Relaxed structures from a DFT study of interstitial Mo in B4C (Cm)

They can include metastable forms and reference structures, such as a clean host or a free molecule. Learned potentials proposed many of the starting structures, and made any amorphous part.

A periodic cell (B252C63Mo, charge +3, net moment 1 μB), relaxed in r2SCAN:
316
Lattice="1.4589 0 13.2618 -10.6971 -8.391 -4.4211 10.6971 -8.391 4.4211" pbc="T T T"
B -8.29 -9.283 -3.061
B -8.294 -7.476 -3.079
B -5.368 -7.016 -2.151
B -5.369 -9.764 -2.147
B -4.495 -11.187 -1.632
B -8.827 -8.364 -1.617
B -4.502 -5.587 -1.641
B -6.288 -11.188 -1.512
B -6.297 -5.595 -1.523
C -5.229 -8.389 -1.327
B -2.223 -5.667 -0.888
B -2.211 -11.185 -0.849
B -6.561 -8.385 -0.831
C -2.97 -2.784 -0.397
C -3.549 -11.187 -0.342
C -7.901 -8.382 -0.328
C -3.548 -5.608 -0.347
C -2.64 -13.974 -0.022
B -4.37 -8.395 -0.001
C -2.639 -8.397 -0.02
B 0.913 -15.305 0.517
B 0.875 -12.614 0.523
B -3.503 -12.54 0.523
B -3.502 -9.833 0.524
B 0.875 -9.757 0.524
B -7.869 -9.749 0.525
B 0.908 -7.065 0.519
B -7.872 -7.024 0.529
B -3.5 -6.966 0.531
B -3.428 -4.25 0.493
B 0.899 -4.208 0.547
B 0.9 -1.383 0.547
Mo -1.296 -2.776 0.574
B -1.986 -14.854 1.344
B -1.995 -13.067 1.346
B 2.382 -12.087 1.347
B -6.363 -10.289 1.34
B 2.382 -10.285 1.348
B -1.995 -9.302 1.348
B -6.365 -6.492 1.347
B 2.405 -6.507 1.343
B -0.537 -15.795 1.421
B -0.572 -12.092 1.43
B -0.573 -10.279 1.43
B -4.945 -9.305 1.429
B -4.947 -7.489 1.434
B -1.991 -7.51 1.352
B -0.539 -6.572 1.425
B 2.408 -4.7 1.359
B -0.491 -4.814 1.504
B -0.487 -0.765 1.504
B -2.041 -4.173 1.7
B 0.977 -15.326 2.282
B -3.433 -12.552 2.275
B 0.941 -12.604 2.272
B 5.308 -12.567 2.253
B -7.796 -9.764 2.27
B -3.434 -9.822 2.274
B 0.941 -9.768 2.273
B 5.31 -9.808 2.252
B -7.802 -7.015 2.275
B -3.434 -6.994 2.28
B 0.976 -7.045 2.281
B 5.327 -6.967 2.268
B -3.535 -4.275 2.337
B 0.991 -4.196 2.312
B 5.329 -4.218 2.273
B 0.99 -1.397 2.315
B -2.552 -13.966 2.796
B 1.8 -11.187 2.793
B -2.556 -8.407 2.797
B 6.193 -8.395 2.778
B 1.867 -5.618 2.803
B -2.479 -2.798 2.78
B 0.011 -11.186 2.902
B -4.357 -8.407 2.906
B 4.398 -8.39 2.894
B 0.083 -5.636 2.952
C 1.08 -13.97 3.107
C -3.306 -11.188 3.104
C 5.332 -11.187 3.06
C -7.664 -8.392 3.094
C 1.078 -8.402 3.108
C -3.333 -5.655 3.146
C 5.468 -5.595 3.093
C 1.069 -2.796 3.103
B 3.993 -11.188 3.533
B -9.01 -8.365 3.549
B 8.472 -8.317 3.529
B -0.263 -13.951 3.589
B -4.647 -11.185 3.586
B -0.266 -8.418 3.588
B -4.674 -5.64 3.625
B 4.134 -5.599 3.586
B -0.235 -2.801 3.691
C -1.605 -13.974 4.083
C -5.988 -11.188 4.085
C 2.704 -11.188 4.11
C -1.607 -8.4 4.084
C 7.147 -8.373 4.073
C -6.014 -5.594 4.094
C 2.796 -5.602 4.092
C -1.603 -2.796 4.109
B 6.213 -11.194 4.339
B 1.946 -13.982 4.428
C 3.678 -13.98 4.394
B -2.436 -11.187 4.425
C -0.702 -11.187 4.4
B -6.81 -8.393 4.421
C -5.078 -8.4 4.4
B 1.945 -8.393 4.428
C 3.677 -8.396 4.391
B -2.427 -5.615 4.435
C -0.687 -5.616 4.405
B 6.326 -5.587 4.418
B 1.959 -2.797 4.427
C 3.686 -2.797 4.395
B -5.94 -9.832 4.95
B 7.27 -9.734 4.909
B 2.826 -6.961 4.949
B 7.196 -7.015 4.945
B 2.827 -4.237 4.945
B -1.561 -12.617 4.951
B 2.801 -12.548 4.955
B -1.561 -9.756 4.951
B 2.799 -9.828 4.954
B -5.943 -6.96 4.95
B -1.555 -7.049 4.953
B -1.562 -4.175 4.952
B -0.046 -15.869 5.77
B 4.314 -13.089 5.759
B -0.052 -12.087 5.771
B -0.052 -10.286 5.772
B -4.43 -9.299 5.771
B 4.312 -9.289 5.753
B -4.428 -7.498 5.766
B 4.333 -7.494 5.763
B -0.046 -6.505 5.77
B -0.045 -4.701 5.764
B 4.333 -3.697 5.762
B -0.042 -0.892 5.766
B 1.378 -14.894 5.858
B 1.366 -13.081 5.863
B -3.005 -12.094 5.858
B 5.726 -12.09 5.854
B -3.006 -10.28 5.859
B 5.715 -10.302 5.851
B -7.381 -9.295 5.856
B 1.369 -9.294 5.865
B -7.384 -7.481 5.854
B 1.38 -7.481 5.859
B -3.001 -6.516 5.862
B 5.751 -6.499 5.853
B -3.005 -4.697 5.855
B 5.752 -4.682 5.852
B 1.381 -3.709 5.851
B 1.382 -1.886 5.853
B 8.636 -9.737 6.166
B -1.488 -12.608 6.699
B 2.885 -12.56 6.7
B -5.877 -9.814 6.702
B -1.489 -9.766 6.699
B 2.888 -9.815 6.7
B -5.862 -6.969 6.692
B -1.484 -7.025 6.7
B 2.9 -6.97 6.695
B 7.271 -6.989 6.693
B -1.488 -4.18 6.688
B 2.901 -4.221 6.69
B 7.126 -9.748 6.753
B 3.759 -13.983 7.214
B -0.614 -11.187 7.217
B -4.989 -8.394 7.214
B 3.771 -8.394 7.211
B -0.609 -5.601 7.208
B 3.774 -2.797 7.208
B 1.966 -13.986 7.329
B -2.412 -11.188 7.326
B 6.288 -11.205 7.324
B -6.782 -8.385 7.319
B 1.972 -8.389 7.331
B -2.406 -5.601 7.326
B 6.343 -5.581 7.33
B 1.987 -2.798 7.314
B 10.783 -8.346 7.378
C -1.357 -13.982 7.523
C -5.787 -11.188 7.544
C 3.013 -11.188 7.523
C -1.356 -8.393 7.525
C 7.424 -8.343 7.531
C -5.724 -5.596 7.511
C 3.034 -5.593 7.513
C -1.356 -2.796 7.49
B 1.669 -11.188 7.999
B -2.7 -8.401 7.997
B 6.063 -8.381 7.986
B 1.688 -5.617 7.971
C 0.332 -11.187 8.506
C -4.04 -8.395 8.501
C 4.727 -8.394 8.496
C 0.351 -5.608 8.482
B -0.487 -13.982 8.841
C 1.246 -13.983 8.82
B -4.874 -11.188 8.847
C -3.137 -11.187 8.813
B 3.878 -11.188 8.844
C 5.613 -11.195 8.821
C -7.497 -8.367 8.813
B -0.485 -8.393 8.841
C 1.248 -8.391 8.819
C 10.018 -8.366 8.83
B -4.863 -5.599 8.832
C -3.133 -5.598 8.808
B 3.891 -5.594 8.839
C 5.622 -5.586 8.82
B -0.469 -2.796 8.785
C 1.258 -2.796 8.792
B 8.282 -8.374 8.856
B -3.997 -4.159 9.35
B 0.405 -4.244 9.315
B 0.406 -1.348 9.312
B 0.388 -15.416 9.362
B -3.99 -12.622 9.364
B 4.75 -12.627 9.372
B 0.384 -12.546 9.367
B -3.99 -9.752 9.364
B 0.385 -9.828 9.367
B 4.762 -9.751 9.364
B 9.14 -9.814 9.375
B -3.986 -7.035 9.36
B 0.39 -6.958 9.362
B 4.767 -7.028 9.362
B 9.144 -6.934 9.372
B 4.758 -4.153 9.369
B 1.897 -14.881 10.186
B 1.893 -13.081 10.186
B -2.48 -12.086 10.181
B 6.272 -12.094 10.184
B -2.48 -10.287 10.182
B 6.274 -10.289 10.181
B 1.896 -9.291 10.185
B 1.899 -7.493 10.184
B -2.478 -6.494 10.178
B 6.273 -6.484 10.185
B -2.49 -4.696 10.16
B 6.268 -4.683 10.192
B -1.054 -3.735 10.18
B 1.895 -3.711 10.165
B -1.052 -1.853 10.177
B 1.895 -1.883 10.164
B -1.058 -14.893 10.273
B -1.06 -13.075 10.274
B 3.314 -12.093 10.28
B -5.424 -10.281 10.281
B 3.318 -10.276 10.275
B -1.057 -9.299 10.275
B 7.694 -9.292 10.271
B -1.056 -7.481 10.273
B 7.694 -7.47 10.275
B -5.419 -6.502 10.268
B 3.32 -6.509 10.268
B 3.317 -4.693 10.274
B 0.458 -15.398 11.112
B 0.459 -12.557 11.114
B 4.836 -12.609 11.115
B 0.461 -9.815 11.114
B 4.84 -9.764 11.11
B 9.211 -9.805 11.109
B 0.46 -6.974 11.112
B 4.84 -7.017 11.108
B 9.211 -6.959 11.119
B 0.45 -4.245 11.061
B 4.82 -4.171 11.121
B 0.451 -1.345 11.058
B 1.335 -13.978 11.632
B 5.713 -11.188 11.627
B 1.337 -8.394 11.632
B 10.086 -8.382 11.629
B 5.71 -5.59 11.633
B -0.567 -2.79 11.564
B 1.309 -2.796 11.583
B -0.462 -13.977 11.747
B 3.915 -11.185 11.748
B -0.46 -8.396 11.749
B 8.289 -8.385 11.743
B 3.917 -5.602 11.737
C 0.592 -11.186 11.94
C 4.975 -8.388 11.928
C 0.592 -5.586 11.941
B 3.63 -13.958 12.396
B 7.998 -11.189 12.399
B 3.631 -8.412 12.396
B 7.997 -5.581 12.418
B 3.566 -2.796 12.443
C 2.295 -13.964 12.913
C 6.662 -11.188 12.913
C 2.297 -8.407 12.914
C 11.047 -8.373 12.902
C 6.656 -5.589 12.921
C 2.212 -2.793 12.955
C 3.196 -11.185 13.241
C 7.564 -8.386 13.227
C 3.201 -5.615 13.233
B 1.481 -16.72 13.25
B 1.458 -11.185 13.259
B 5.835 -8.385 13.251
B 1.479 -5.649 13.253
B 6.7 -9.825 13.77
B 6.711 -6.949 13.779
B 8.208 -9.287 14.579
B 8.218 -7.489 14.598
B 5.259 -13.085 14.684
B 5.26 -9.291 14.682
B 5.276 -7.481 14.685
B 5.274 -3.703 14.702
C 11.289 -8.396 16.362

A periodic cell (B96C24Mo, charge +3, net moment 1 μB), relaxed in HSE06:
121
Lattice="-4.8622 0 8.8409 -8.7521 -5.594 -0.0004 8.7521 -5.594 0.0004" pbc="T T T"
B 4.348 -2.798 0.002
B 0.886 -9.728 0.517
B -3.52 -6.962 0.525
B 0.881 -7.05 0.516
B 5.319 -6.942 0.49
B -3.426 -4.246 0.49
B 0.891 -4.205 0.542
B 5.235 -4.225 0.518
B 0.89 -1.387 0.541
Mo -1.312 -2.773 0.591
B -2.004 -9.275 1.334
B -2.007 -7.499 1.339
B 2.376 -6.502 1.325
B -6.374 -4.693 1.328
B 2.394 -4.703 1.348
B -0.554 -10.217 1.419
B -4.952 -7.489 1.438
B 3.773 -7.51 1.425
B -0.556 -6.551 1.426
B -6.363 -6.494 1.355
B -4.969 -3.694 1.431
B 3.801 -3.705 1.436
B -0.489 -4.801 1.498
B -0.49 -0.772 1.498
B -2.042 -4.174 1.703
B -2.062 -1.337 1.75
B 0.959 -9.748 2.272
B -7.775 -6.996 2.307
B -3.439 -6.985 2.274
B 0.959 -7.031 2.27
B 5.178 -6.961 2.324
B -3.541 -4.267 2.326
B 0.984 -4.191 2.308
B 5.321 -4.204 2.266
B -2.559 -8.389 2.794
B -6.903 -5.575 2.794
B 1.858 -5.611 2.791
B -2.489 -2.798 2.783
B -4.359 -8.395 2.919
B -4.403 -2.813 2.898
B -8.683 -5.563 2.956
B 0.071 -5.622 2.953
C 1.079 -8.389 3.083
C -3.31 -5.645 3.124
C 5.506 -5.56 3.088
C 1.06 -2.797 3.096
B 4.145 -5.58 3.539
B -0.267 -8.388 3.576
B -4.647 -5.644 3.6
B -0.247 -2.801 3.684
C -1.61 -8.391 4.077
C -5.988 -5.601 4.082
C 2.81 -5.59 4.061
C -1.617 -2.798 4.111
C -5.09 -8.393 4.402
B 1.951 -8.392 4.382
B -11.177 -5.593 4.431
C -9.453 -5.589 4.412
B -2.434 -5.602 4.43
C -0.706 -5.6 4.409
C -5.083 -2.803 4.387
B 1.94 -2.802 4.422
B -1.571 -9.747 4.941
B -5.953 -6.959 4.947
B -1.57 -7.036 4.94
B 2.834 -6.949 4.902
B -5.931 -4.242 4.911
B 2.81 -4.237 4.939
B -1.579 -4.163 4.961
B -1.574 -1.437 4.962
B -4.438 -1.891 5.75
B -3.021 -10.279 5.843
B -4.445 -9.291 5.765
B -4.445 -7.495 5.765
B 1.372 -7.446 5.768
B -8.821 -6.502 5.775
B -0.069 -6.491 5.753
B -8.821 -4.699 5.754
B -0.071 -4.694 5.77
B -7.386 -3.73 5.775
B -4.442 -3.717 5.756
B 1.357 -3.711 5.849
B -7.397 -7.486 5.851
B -3.018 -6.504 5.851
B -3.017 -4.695 5.855
B -3.017 -0.903 5.854
B 2.874 -6.94 6.643
B -5.885 -4.245 6.649
B -1.508 -9.769 6.679
B -5.883 -6.971 6.691
B -1.504 -7.015 6.68
B -1.515 -4.173 6.705
B 2.87 -4.22 6.687
B -1.515 -1.422 6.705
B -5.024 -8.392 7.211
B -9.382 -5.591 7.213
B -0.629 -5.596 7.211
B -6.889 -2.788 7.153
B -5.022 -2.797 7.17
B -6.81 -8.394 7.323
B -11.174 -5.589 7.315
B -2.42 -5.603 7.317
C -1.46 -8.394 7.478
C -5.744 -5.587 7.52
C 3.012 -5.601 7.519
C -1.426 -2.798 7.542
B -2.804 -8.386 7.923
B -7.102 -5.66 7.954
B 1.652 -5.533 7.953
B -2.775 -2.8 8.026
C -4.095 -8.389 8.505
C -8.43 -5.607 8.498
C 0.324 -5.581 8.497
C -7.827 -2.789 8.455
C -4.13 -2.795 8.538
B -4.853 -11.137 8.826
C -7.532 -8.39 8.811
B -0.588 -8.4 8.758
C -11.891 -5.573 8.807
B -4.856 -5.641 8.828
C -3.139 -5.614 8.806

A periodic cell (B96C24Mo, charge +2), relaxed in HSE06:
121
Lattice="-4.8622 0 8.8409 -8.7521 -5.594 -0.0004 8.7521 -5.594 0.0004" pbc="T T T"
B 4.354 -2.798 0.007
B 0.886 -9.733 0.521
B 0.886 -7.05 0.519
B -3.516 -6.96 0.527
B 5.343 -6.947 0.492
B -3.405 -4.239 0.488
B 0.895 -4.205 0.54
B 5.237 -4.229 0.527
Mo -1.294 -2.8 0.529
B 0.896 -1.389 0.539
B -2.009 -9.287 1.346
B -2.008 -7.5 1.344
B 2.388 -6.507 1.335
B -6.364 -4.684 1.333
B -0.554 -10.228 1.423
B -4.95 -7.484 1.438
B 3.804 -7.501 1.434
B -0.555 -6.552 1.425
B -6.359 -6.488 1.353
B 2.395 -4.705 1.353
B -4.951 -3.684 1.435
B 3.802 -3.702 1.44
B -0.493 -4.802 1.497
B -0.492 -0.788 1.498
B -2.047 -4.158 1.671
B -2.043 -1.437 1.668
B 0.959 -9.75 2.27
B -7.772 -6.995 2.302
B -3.442 -6.983 2.278
B 0.957 -7.031 2.269
B 5.242 -6.91 2.334
B -3.514 -4.277 2.333
B 0.979 -4.193 2.304
B 5.311 -4.206 2.277
B -2.564 -8.391 2.794
B -6.908 -5.573 2.791
B 1.844 -5.613 2.791
B -2.473 -2.794 2.762
B -4.365 -8.391 2.911
B -8.686 -5.565 2.944
B 0.065 -5.622 2.943
B -4.378 -2.795 2.883
C 1.074 -8.39 3.081
C -3.335 -5.653 3.148
C 1.064 -2.797 3.095
C 5.413 -5.533 3.15
B -0.272 -8.391 3.575
B -4.665 -5.647 3.617
B 4.082 -5.543 3.616
B -0.252 -2.797 3.662
C -1.614 -8.392 4.079
C -6.006 -5.604 4.087
C 2.744 -5.586 4.088
C -1.611 -2.799 4.107
B -2.438 -11.182 4.432
C -5.095 -8.392 4.403
B 1.954 -8.394 4.375
C -9.464 -5.59 4.403
B -2.437 -5.603 4.432
C -0.709 -5.6 4.406
C -5.079 -2.797 4.372
B 1.933 -2.799 4.428
B -1.572 -9.749 4.944
B -1.572 -7.035 4.942
B 2.823 -6.952 4.905
B -5.928 -4.239 4.902
B -5.962 -6.957 4.952
B -1.576 -4.164 4.955
B 2.792 -4.232 4.953
B -1.575 -1.433 4.955
B -4.439 -3.712 5.744
B -4.438 -1.888 5.742
B -4.448 -9.293 5.769
B -4.448 -7.494 5.766
B 1.37 -7.454 5.765
B -8.824 -6.498 5.771
B -0.07 -6.493 5.752
B -8.822 -4.701 5.75
B -0.071 -4.697 5.769
B -7.383 -3.734 5.764
B -3.017 -10.28 5.854
B -7.402 -7.483 5.857
B -3.018 -6.502 5.855
B -3.014 -4.693 5.854
B 1.35 -3.704 5.86
B -3.014 -0.901 5.856
B 2.872 -6.946 6.642
B -5.88 -4.243 6.64
B -1.505 -9.767 6.683
B -5.886 -6.97 6.695
B -1.505 -7.016 6.682
B -1.509 -4.174 6.702
B 2.866 -4.219 6.695
B -1.511 -1.421 6.702
B -6.896 -2.798 7.138
B -5.027 -8.391 7.214
B -9.377 -5.59 7.211
B -0.625 -5.598 7.211
B -5.009 -2.797 7.156
B -6.813 -8.391 7.33
B -11.167 -5.587 7.319
B -2.417 -5.601 7.319
C -1.467 -8.391 7.482
C -5.739 -5.584 7.518
C 3.013 -5.604 7.518
C -1.408 -2.798 7.538
B -2.805 -8.388 7.936
B -7.094 -5.648 7.964
B 1.657 -5.544 7.967
B -2.754 -2.797 8.021
C -7.838 -2.799 8.425
C -4.099 -8.391 8.509
C -8.423 -5.61 8.494
C 0.326 -5.579 8.496
C -4.107 -2.797 8.522
B -4.85 -11.144 8.83
C -7.531 -8.391 8.819
B -0.578 -8.391 8.76
C -11.884 -5.572 8.81
B -4.851 -5.64 8.829
C -3.133 -5.616 8.811

A periodic cell (B96C24Mo, charge +1, net moment 1 μB), relaxed in HSE06:
121
Lattice="-4.8622 0 8.8409 -8.7521 -5.594 -0.0004 8.7521 -5.594 0.0004" pbc="T T T"
B -4.369 -8.383 0.009
B 0.011 -5.601 0.01
B 0.874 -9.749 0.516
B 0.879 -7.032 0.527
B -3.502 -6.948 0.533
B 5.28 -6.937 0.454
B -3.521 -4.227 0.478
B 0.883 -4.157 0.531
B 5.26 -4.221 0.524
B 0.887 -1.42 0.532
B -1.995 -9.285 1.344
B -1.992 -7.488 1.347
B 3.808 -7.418 1.296
B 2.377 -6.475 1.331
B -6.378 -4.694 1.328
B 2.386 -4.685 1.347
B -1.99 -3.689 1.289
B -1.987 -1.87 1.284
B -0.572 -10.276 1.416
B -4.941 -7.472 1.441
B -6.366 -6.487 1.352
B -0.562 -6.498 1.439
B -0.564 -4.683 1.425
B -4.963 -3.687 1.351
B 3.812 -3.694 1.434
B -0.564 -0.894 1.412
B 5.333 -6.92 2.189
B -3.421 -4.228 2.181
B 0.938 -9.765 2.262
B -3.422 -6.957 2.281
B 0.954 -7.015 2.271
B 0.947 -4.167 2.275
B 5.319 -4.206 2.272
B 0.941 -1.414 2.27
B -2.503 -2.748 2.679
B -4.556 -2.609 2.716
B -2.558 -8.385 2.791
B -6.944 -5.592 2.794
B 1.827 -5.585 2.79
B -4.353 -8.374 2.907
B -8.735 -5.594 2.887
B 0.037 -5.599 2.903
C 1.033 -8.388 3.08
C -3.311 -5.581 3.1
C 5.436 -5.596 3.078
C 1.082 -2.788 3.101
B -0.306 -8.418 3.546
B -0.266 -2.844 3.538
B 4.092 -5.569 3.575
B -4.658 -5.368 3.695
C -1.624 -8.416 4.09
C -6.041 -5.612 4.089
C 2.752 -5.548 4.089
C -1.603 -2.809 4.073
C -5.26 -2.553 4.127
B -6.801 -8.382 4.426
C -5.072 -8.378 4.398
B 1.893 -8.377 4.407
B -2.376 -5.664 4.434
C -9.453 -5.608 4.382
C -0.671 -5.62 4.408
Mo -3.612 -3.664 4.404
B -2.442 -0.02 4.404
B -1.563 -9.781 4.932
B -5.936 -6.949 4.941
B 2.76 -6.912 4.923
B 2.826 -4.206 4.945
B -1.536 -1.428 4.935
B -1.526 -7.08 4.957
B -5.892 -4.263 4.954
B -1.454 -4.215 4.992
B -8.796 -4.716 5.744
B -3.004 -10.296 5.842
B -4.419 -9.29 5.761
B -4.421 -7.497 5.761
B 1.38 -7.484 5.85
B -8.794 -6.509 5.762
B -0.027 -6.519 5.778
B 0.01 -4.721 5.787
B -7.363 -3.716 5.836
B -4.426 -1.959 5.752
B -3.006 -0.925 5.848
B -7.369 -7.49 5.862
B -2.955 -6.57 5.876
B 1.401 -3.703 5.865
B -2.904 -4.818 6.044
B -4.435 -3.877 6.159
B -1.447 -7.054 6.699
B -5.857 -6.978 6.695
B -10.234 -4.197 6.67
B -1.401 -4.204 6.745
B 2.912 -4.219 6.69
B -5.818 -1.38 6.668
B -1.485 -1.441 6.684
B -5.944 -4.233 6.792
B -4.974 -8.391 7.211
B -9.368 -5.61 7.197
B -0.55 -5.621 7.224
B -6.771 -8.397 7.334
B -11.161 -5.606 7.317
B -6.806 -2.787 7.327
B -5.052 -2.806 7.312
B -2.342 -5.646 7.396
C -1.345 -8.423 7.484
C 3.064 -5.606 7.49
C -1.352 -2.812 7.525
C -5.746 -5.636 7.561
B -2.689 -8.412 7.978
B -7.091 -5.631 8.012
B 1.726 -5.57 7.968
B -2.694 -2.783 8.024
C -4.024 -8.385 8.499
C -8.437 -5.596 8.492
C 0.393 -5.57 8.488
C -4.038 -2.784 8.532
C -7.502 -8.385 8.822
B -0.475 -8.385 8.779
B -13.6 -5.591 8.826
C -11.88 -5.593 8.814
C -3.121 -5.596 8.836
C -7.518 -2.778 8.78

A periodic cell (B96C24Mo), relaxed in HSE06:
121
Lattice="-4.8622 0 8.8409 -8.7521 -5.594 -0.0004 8.7521 -5.594 0.0004" pbc="T T T"
B -4.371 -8.383 0.008
B 0.01 -5.599 0.011
B 0.875 -9.75 0.515
B 0.88 -7.031 0.527
B -3.502 -6.948 0.531
B 5.285 -6.937 0.454
B -3.515 -4.225 0.484
B 0.88 -4.155 0.532
B 5.262 -4.221 0.521
B 0.888 -1.419 0.534
B -1.996 -9.284 1.344
B -1.995 -7.485 1.347
B 3.809 -7.422 1.299
B 2.377 -6.475 1.331
B -6.375 -4.689 1.325
B 2.384 -4.685 1.347
B -4.964 -3.68 1.348
B -1.999 -3.684 1.295
B -1.986 -1.875 1.292
B -0.571 -10.276 1.415
B -4.941 -7.472 1.439
B -6.364 -6.483 1.352
B -0.562 -6.497 1.438
B -0.569 -4.68 1.425
B 3.812 -3.695 1.432
B -0.563 -0.895 1.414
B 5.326 -6.918 2.18
B -3.433 -4.234 2.191
B 0.941 -9.764 2.261
B -3.427 -6.953 2.282
B 0.952 -7.013 2.272
B 0.944 -4.165 2.276
B 5.319 -4.204 2.271
B 0.945 -1.411 2.27
B -2.526 -2.739 2.695
B -4.543 -2.614 2.711
B -2.56 -8.383 2.789
B -6.934 -5.589 2.797
B 1.823 -5.583 2.79
B -4.353 -8.374 2.905
B -8.73 -5.592 2.885
B 0.031 -5.597 2.906
C 1.035 -8.387 3.081
C -3.312 -5.589 3.095
C 5.433 -5.592 3.075
C 1.081 -2.784 3.102
B -0.3 -8.414 3.555
B 4.088 -5.585 3.569
B -0.267 -2.838 3.553
B -4.64 -5.338 3.749
C -1.623 -8.416 4.087
C -6.04 -5.613 4.094
C 2.75 -5.544 4.087
C -1.602 -2.802 4.072
C -5.24 -2.543 4.13
B -6.801 -8.381 4.426
C -5.071 -8.378 4.399
B 1.905 -8.379 4.407
B -2.396 -5.668 4.434
C -9.453 -5.607 4.38
C -0.679 -5.617 4.411
Mo -3.615 -3.685 4.396
B -2.444 -0.021 4.401
B -1.563 -9.781 4.93
B -5.936 -6.946 4.943
B 2.767 -6.911 4.922
B 2.824 -4.206 4.944
B -1.538 -1.43 4.932
B -1.522 -7.074 4.956
B -5.892 -4.262 4.958
B -1.478 -4.203 4.997
B -8.794 -4.714 5.742
B -4.43 -1.964 5.749
B -3.004 -10.298 5.84
B -4.421 -9.293 5.76
B -4.419 -7.502 5.764
B 1.383 -7.483 5.847
B -8.795 -6.508 5.762
B -0.023 -6.522 5.781
B 0.002 -4.723 5.783
B -7.359 -3.713 5.835
B -3.009 -0.929 5.845
B -7.367 -7.491 5.862
B -2.948 -6.583 5.884
B 1.397 -3.704 5.863
B -2.919 -4.831 6.051
B -4.42 -3.867 6.16
B -1.443 -7.062 6.693
B -5.856 -6.979 6.697
B -10.233 -4.199 6.667
B -1.402 -4.216 6.747
B 2.909 -4.22 6.689
B -5.817 -1.381 6.664
B -1.485 -1.443 6.682
B -5.937 -4.234 6.786
B -4.975 -8.393 7.211
B -9.368 -5.611 7.195
B -0.544 -5.621 7.218
B -6.772 -8.399 7.332
B -11.161 -5.608 7.314
B -6.803 -2.789 7.328
B -5.05 -2.803 7.307
B -2.344 -5.648 7.39
C -1.335 -8.428 7.48
C 3.064 -5.605 7.489
C -1.353 -2.815 7.524
C -5.749 -5.638 7.564
B -2.679 -8.407 7.973
B -7.091 -5.618 8.017
B 1.722 -5.589 7.957
B -2.699 -2.794 8.011
C -4.018 -8.385 8.496
C -8.439 -5.595 8.492
C 0.395 -5.57 8.486
C -4.038 -2.781 8.534
C -7.504 -8.386 8.821
B -0.47 -8.391 8.778
B -13.602 -5.592 8.826
C -11.88 -5.592 8.812
C -3.12 -5.596 8.835
C -7.519 -2.773 8.777

A periodic cell (B96C24Mo, charge -1, net moment 1 μB), relaxed in HSE06:
121
Lattice="-4.8622 0 8.8409 -8.7521 -5.594 -0.0004 8.7521 -5.594 0.0004" pbc="T T T"
B -4.38 -8.389 0.017
B 0.013 -5.609 0.018
B 5.311 -6.931 0.416
B 0.889 -9.745 0.529
B -3.512 -6.951 0.537
B 0.89 -7.033 0.536
B -3.506 -4.221 0.465
B 0.881 -4.159 0.537
B 5.249 -4.229 0.538
B 0.899 -1.414 0.538
B -1.953 -1.877 1.246
B 3.833 -7.414 1.267
B 2.391 -6.467 1.335
B -6.36 -4.686 1.345
B -4.946 -3.665 1.34
B -1.984 -3.687 1.278
B -0.567 -10.269 1.424
B -2.016 -9.299 1.366
B -4.946 -7.48 1.448
B -2.008 -7.493 1.359
B -6.359 -6.483 1.363
B -0.561 -6.511 1.445
B -0.564 -4.69 1.423
B 2.383 -4.684 1.357
B 3.805 -3.7 1.446
B -0.546 -0.891 1.406
B 5.405 -6.886 2.121
B -3.405 -4.238 2.161
B 0.953 -9.761 2.278
B -3.451 -6.956 2.295
B 0.962 -7.014 2.282
B 0.942 -4.169 2.278
B 5.279 -4.244 2.313
B 0.948 -1.413 2.274
B -2.517 -2.725 2.664
B -4.418 -2.57 2.655
B -2.567 -8.396 2.795
B -6.94 -5.6 2.819
B 1.829 -5.576 2.812
B -4.363 -8.391 2.921
B -8.735 -5.591 2.887
B 0.028 -5.599 2.902
C 1.108 -8.387 3.109
C -3.364 -5.568 3.094
C 5.347 -5.634 3.091
C 1.076 -2.789 3.106
B -0.233 -8.405 3.595
B -0.27 -2.807 3.567
B 4.003 -6.119 3.67
B -4.729 -5.303 3.745
C -1.592 -8.409 4.07
C -6.081 -5.692 4.135
C 2.713 -5.499 4.122
C -1.609 -2.773 4.059
C -5.019 -2.12 4.091
Mo -3.661 -3.683 4.342
C -5.079 -8.392 4.415
B -2.427 -5.657 4.416
C -9.465 -5.603 4.374
C -0.697 -5.603 4.397
B 6.268 -5.621 4.389
B -6.665 -2.771 4.372
B 1.934 -2.802 4.444
B -1.568 -9.781 4.915
B -1.543 -7.062 4.942
B 2.822 -4.198 4.936
B -1.546 -1.414 4.934
B -5.95 -6.996 4.958
B 2.684 -6.815 4.969
B -5.872 -4.355 4.998
B -1.526 -4.175 4.967
B -8.787 -4.707 5.716
B -3.006 -10.291 5.841
B -4.429 -9.298 5.768
B -4.432 -7.512 5.775
B -8.794 -6.505 5.759
B -0.036 -6.52 5.767
B -0.023 -4.72 5.77
B -7.328 -3.714 5.799
B -4.386 -1.961 5.753
B -7.378 -7.505 5.879
B 1.371 -7.513 5.853
B -2.972 -6.572 5.876
B 1.386 -3.712 5.871
B -2.996 -0.913 5.879
B -2.966 -4.805 6.042
B -4.463 -3.864 6.135
B -1.473 -9.783 6.653
B -5.866 -6.996 6.71
B -1.461 -7.049 6.681
B -1.426 -4.203 6.725
B 2.902 -4.226 6.694
B -5.828 -1.382 6.676
B -1.476 -1.431 6.686
B -5.957 -4.265 6.786
B -4.984 -8.403 7.224
B -9.355 -5.599 7.188
B -0.564 -5.612 7.202
B -6.784 -8.409 7.347
B -11.144 -5.592 7.319
B -6.789 -2.796 7.316
B -5.039 -2.819 7.303
B -2.361 -5.637 7.376
C -1.335 -8.418 7.464
C 3.072 -5.607 7.506
C -1.36 -2.808 7.525
C -5.745 -5.661 7.578
B 1.721 -5.577 7.942
B -2.679 -8.403 7.96
B -7.088 -5.606 8.006
B -2.711 -2.796 8.002
C -4.01 -8.387 8.502
C -8.436 -5.598 8.488
C 0.388 -5.556 8.46
C -4.041 -2.778 8.546
C -7.515 -8.391 8.836
B -0.465 -8.385 8.758
B -13.586 -5.585 8.833
C -11.862 -5.585 8.823
C -3.122 -5.592 8.836
C -7.505 -2.775 8.751
